Relaxed surfaces of KAu11Ga20 (P4/mmm)

Miller indices refer to the conventional cell with roughly a = 4.3 Å, c = 32.4 Å. A slab's termination, or an adsorbate's site, needn't be the most stable one. Unless it was free, the lattice is the bulk crystal's, which may come from another functional.

A (001) slab (22 Au, 40 Ga and 2 K atoms), relaxed in r2SCAN+rVV10:
64
Lattice="6.1168 0 0 0 6.1168 0 0 0 48.3026" pbc="T T F"
K 0 0 7.804
Au 3.058 0 9.353
Au 0 3.058 9.353
Ga 1.551 1.551 10.636
Ga 4.565 1.551 10.636
Ga 1.551 4.565 10.636
Ga 4.565 4.565 10.636
Au 0 0 12.118
Au 3.058 3.058 12.17
Ga 1.521 1.521 13.653
Ga 4.596 1.521 13.653
Ga 1.521 4.596 13.653
Ga 4.596 4.596 13.653
Au 3.058 0 15.157
Au 0 3.058 15.157
Ga 1.529 1.529 16.659
Ga 4.587 1.529 16.659
Ga 1.529 4.587 16.659
Ga 4.587 4.587 16.659
Au 0 0 18.161
Au 3.058 3.058 18.163
Ga 1.528 1.528 19.653
Ga 4.588 1.528 19.653
Ga 1.528 4.588 19.653
Ga 4.588 4.588 19.653
Au 3.058 0 21.157
Au 0 3.058 21.157
Ga 1.529 1.529 22.65
Ga 4.588 1.529 22.65
Ga 1.529 4.588 22.65
Ga 4.588 4.588 22.65
Au 3.058 3.058 24.15
Au 0 0 24.153
Ga 1.53 1.53 25.652
Ga 4.587 1.53 25.652
Ga 1.53 4.587 25.652
Ga 4.587 4.587 25.652
Au 3.058 0 27.146
Au 0 3.058 27.146
Ga 1.53 1.53 28.65
Ga 4.587 1.53 28.65
Ga 1.53 4.587 28.65
Ga 4.587 4.587 28.65
Au 0 0 30.139
Au 3.058 3.058 30.142
Ga 1.529 1.529 31.644
Ga 4.588 1.529 31.644
Ga 1.529 4.588 31.644
Ga 4.588 4.588 31.644
Au 3.058 0 33.146
Au 0 3.058 33.146
Ga 1.537 1.537 34.65
Ga 4.579 1.537 34.65
Ga 1.537 4.579 34.65
Ga 4.579 4.579 34.65
Au 0 0 36.133
Au 3.058 3.058 36.184
Ga 1.507 1.507 37.666
Ga 4.61 1.507 37.666
Ga 1.507 4.61 37.666
Ga 4.61 4.61 37.666
Au 3.058 0 38.95
Au 0 3.058 38.95
K 3.058 3.058 40.499

A (001) slab (11 Au, 20 Ga and 1 K atoms), relaxed in r2SCAN+rVV10 with the first 24 atoms held:
32
Lattice="4.3252 0 0 0 4.3252 0 0 0 46.9018" pbc="T T F"
Au 0 0 12.121
Ga 2.163 0 13.63
Ga 0 2.163 13.63
Au 2.163 2.163 15.138
Ga 2.163 0 16.644
Ga 0 2.163 16.644
Au 0 0 18.148
Ga 2.163 0 19.652
Ga 0 2.163 19.652
Au 2.163 2.163 21.158
Ga 2.163 0 22.65
Ga 0 2.163 22.65
Au 0 0 24.151
Ga 2.163 0 25.653
Ga 0 2.163 25.653
Au 2.163 2.163 27.144
Ga 2.163 0 28.651
Ga 0 2.163 28.651
Au 0 0 30.155
Ga 2.163 0 31.659
Ga 0 2.163 31.659
Au 2.163 2.163 33.165
Ga 2.163 0 34.673
Ga 0 2.163 34.673
K 0 0 7.783
Au 2.163 2.163 9.298
Ga 2.163 0 10.618
Ga 0 2.163 10.618
Au 0 0 36.169
Ga 2.163 0 37.677
Ga 0 2.163 37.677
Au 2.163 2.163 38.967
